Relaxed surfaces of Tm2Re3Si4 (P21/c)

Miller indices refer to the conventional cell with roughly a = 6.7 Å, b = 6.8 Å, c = 6.8 Å, beta = 110.2°. A slab's termination, or an adsorbate's site, needn't be the most stable one. Unless it was free, the lattice is the bulk crystal's, which may come from another functional.

A (100) slab (12 Re, 16 Si and 8 Tm atoms), relaxed in RPBE:
36
Lattice="6.8005 0 0 0 6.7895 0 0 0 26.7162" pbc="T T F"
Si 1.235 3.835 7.581
Si 4.635 6.35 7.581
Tm 2.173 1.083 8.035
Tm 5.573 2.312 8.035
Re 3.363 4.467 8.725
Re 6.763 5.717 8.725
Si 5.375 4.29 10.139
Si 1.974 5.894 10.139
Re 4.444 0.04 10.215
Si 0.126 0.969 10.172
Si 3.526 2.426 10.172
Re 1.044 3.354 10.215
Re 2.105 1.036 11.846
Re 5.505 2.359 11.846
Tm 3.351 4.519 12.135
Tm 6.751 5.666 12.135
Si 4.371 0.332 12.735
Si 0.971 3.062 12.735
Si 5.605 3.727 13.981
Si 2.205 6.457 13.981
Tm 6.625 1.124 14.581
Tm 3.224 2.271 14.581
Re 1.071 4.431 14.87
Re 4.471 5.753 14.87
Re 5.532 3.435 16.501
Si 3.049 4.364 16.544
Si 6.449 5.82 16.544
Re 2.132 6.749 16.501
Si 4.601 0.895 16.577
Si 1.201 2.5 16.577
Re 6.613 1.072 17.991
Re 3.213 2.323 17.991
Tm 1.003 4.478 18.681
Tm 4.403 5.706 18.681
Si 1.941 0.44 19.135
Si 5.341 2.955 19.135

A (100) slab with N added as an adsorbate (1 N, 12 Re, 16 Si and 8 Tm atoms), relaxed in RPBE with the first 24 atoms held:
37
Lattice="0 6.7895 0 -6.8005 0 0 0 0 26.7162" pbc="T T F"
Si -5.566 3.835 6.331
Si -2.166 6.35 6.331
Tm -4.628 1.083 6.785
Tm -1.228 2.312 6.785
Re -3.438 4.467 7.475
Re -0.038 5.717 7.475
Si -6.674 0.969 8.922
Si -3.274 2.426 8.922
Si -1.426 4.29 8.889
Si -4.826 5.894 8.889
Re -2.357 0.04 8.965
Re -5.757 3.354 8.965
Re -4.696 1.036 10.596
Re -1.296 2.359 10.596
Tm -3.449 4.519 10.885
Tm -0.049 5.666 10.885
Si -2.43 0.332 11.485
Si -5.83 3.062 11.485
Si -1.196 3.727 12.731
Si -4.596 6.457 12.731
Tm -0.176 1.124 13.331
Tm -3.576 2.271 13.331
Re -5.73 4.431 13.62
Re -2.329 5.753 13.62
Re -1.265 3.391 15.25
Re -4.707 6.772 15.243
Si -2.194 0.806 15.328
Si -0.34 5.778 15.324
Si -5.581 2.548 15.35
Si -3.727 4.431 15.356
Re -0.178 1.089 16.722
Re -3.487 2.344 16.676
Tm -5.843 4.513 17.627
Tm -2.263 5.7 17.698
Si -4.811 0.507 17.865
Si -1.471 2.801 18.022
N -0.925 4.287 18.701

A (100) slab (12 Re, 16 Si and 8 Tm atoms), relaxed in RPBE with the first 24 atoms held:
36
Lattice="0 6.7895 0 -6.8005 0 0 0 0 26.7162" pbc="T T F"
Si -5.566 3.835 6.331
Si -2.166 6.35 6.331
Tm -4.628 1.083 6.785
Tm -1.228 2.312 6.785
Re -3.438 4.467 7.475
Re -0.038 5.717 7.475
Si -6.674 0.969 8.922
Si -3.274 2.426 8.922
Si -1.426 4.29 8.889
Si -4.826 5.894 8.889
Re -2.357 0.04 8.965
Re -5.757 3.354 8.965
Re -4.696 1.036 10.596
Re -1.296 2.359 10.596
Tm -3.449 4.519 10.885
Tm -0.049 5.666 10.885
Si -2.43 0.332 11.485
Si -5.83 3.062 11.485
Si -1.196 3.727 12.731
Si -4.596 6.457 12.731
Tm -0.176 1.124 13.331
Tm -3.576 2.271 13.331
Re -5.73 4.431 13.62
Re -2.329 5.753 13.62
Si -2.199 0.892 15.327
Si -5.6 2.502 15.328
Re -1.269 3.433 15.253
Si -3.753 4.365 15.293
Si -0.353 5.82 15.294
Re -4.67 6.751 15.253
Re -0.188 1.071 16.739
Re -3.587 2.324 16.738
Tm -5.8 4.48 17.431
Tm -2.4 5.705 17.432
Si -4.859 0.443 17.884
Si -1.459 2.953 17.885

A (100) slab with C added as an adsorbate (1 C, 12 Re, 16 Si and 8 Tm atoms), relaxed in RPBE with the first 24 atoms held:
37
Lattice="0 6.7895 0 -6.8005 0 0 0 0 26.7162" pbc="T T F"
Si -5.566 3.835 6.331
Si -2.166 6.35 6.331
Tm -4.628 1.083 6.785
Tm -1.228 2.312 6.785
Re -3.438 4.467 7.475
Re -0.038 5.717 7.475
Si -6.674 0.969 8.922
Si -3.274 2.426 8.922
Si -1.426 4.29 8.889
Si -4.826 5.894 8.889
Re -2.357 0.04 8.965
Re -5.757 3.354 8.965
Re -4.696 1.036 10.596
Re -1.296 2.359 10.596
Tm -3.449 4.519 10.885
Tm -0.049 5.666 10.885
Si -2.43 0.332 11.485
Si -5.83 3.062 11.485
Si -1.196 3.727 12.731
Si -4.596 6.457 12.731
Tm -0.176 1.124 13.331
Tm -3.576 2.271 13.331
Re -5.73 4.431 13.62
Re -2.329 5.753 13.62
Si -3.754 4.387 15.239
Si -5.637 2.559 15.293
Re -1.341 3.422 15.26
Si -0.356 5.808 15.282
Re -4.581 6.74 15.263
Si -2.21 0.958 15.455
Re -0.05 1.02 16.688
Re -3.762 2.431 16.905
Tm -5.714 4.527 17.486
Tm -2.368 5.683 17.485
Si -1.369 2.892 17.806
Si -4.812 0.388 17.899
C -3.231 3.598 18.292

A (100) slab with C added as an adsorbate (1 C, 12 Re, 16 Si and 8 Tm atoms), relaxed in RPBE with the first 24 atoms held:
37
Lattice="0 6.7895 0 -6.8005 0 0 0 0 26.7162" pbc="T T F"
Si -5.566 3.835 6.331
Si -2.166 6.35 6.331
Tm -4.628 1.083 6.785
Tm -1.228 2.312 6.785
Re -3.438 4.467 7.475
Re -0.038 5.717 7.475
Si -6.674 0.969 8.922
Si -3.274 2.426 8.922
Si -1.426 4.29 8.889
Si -4.826 5.894 8.889
Re -2.357 0.04 8.965
Re -5.757 3.354 8.965
Re -4.696 1.036 10.596
Re -1.296 2.359 10.596
Tm -3.449 4.519 10.885
Tm -0.049 5.666 10.885
Si -2.43 0.332 11.485
Si -5.83 3.062 11.485
Si -1.196 3.727 12.731
Si -4.596 6.457 12.731
Tm -0.176 1.124 13.331
Tm -3.576 2.271 13.331
Re -5.73 4.431 13.62
Re -2.329 5.753 13.62
Si -2.215 0.843 15.284
Si -5.634 2.45 15.338
Re -1.247 3.482 15.297
Si -3.774 4.372 15.304
Si -0.372 5.857 15.334
Re -4.723 6.739 15.263
Re -3.527 2.329 16.782
Re -0.353 1.192 16.887
Tm -5.912 4.442 17.429
Tm -2.442 5.72 17.435
C -5.359 2.141 17.504
Si -4.943 0.294 17.828
Si -1.556 3.062 18.018

A (100) slab with O added as an adsorbate (1 O, 12 Re, 16 Si and 8 Tm atoms), relaxed in RPBE with the first 24 atoms held:
37
Lattice="0 6.7895 0 -6.8005 0 0 0 0 26.7162" pbc="T T F"
Si -5.566 3.835 6.331
Si -2.166 6.35 6.331
Tm -4.628 1.083 6.785
Tm -1.228 2.312 6.785
Re -3.438 4.467 7.475
Re -0.038 5.717 7.475
Si -6.674 0.969 8.922
Si -3.274 2.426 8.922
Si -1.426 4.29 8.889
Si -4.826 5.894 8.889
Re -2.357 0.04 8.965
Re -5.757 3.354 8.965
Re -4.696 1.036 10.596
Re -1.296 2.359 10.596
Tm -3.449 4.519 10.885
Tm -0.049 5.666 10.885
Si -2.43 0.332 11.485
Si -5.83 3.062 11.485
Si -1.196 3.727 12.731
Si -4.596 6.457 12.731
Tm -0.176 1.124 13.331
Tm -3.576 2.271 13.331
Re -5.73 4.431 13.62
Re -2.329 5.753 13.62
Re -4.688 0.015 15.244
Si -2.197 0.816 15.294
Re -1.24 3.4 15.255
Si -3.751 4.426 15.292
Si -0.339 5.791 15.336
Si -5.579 2.499 15.389
Re -3.427 2.386 16.676
Re -0.261 1.075 16.76
Tm -2.425 5.714 17.542
Tm -5.681 4.561 17.567
Si -4.875 0.718 17.842
Si -1.376 2.98 17.962
O -4.354 6.03 18.617
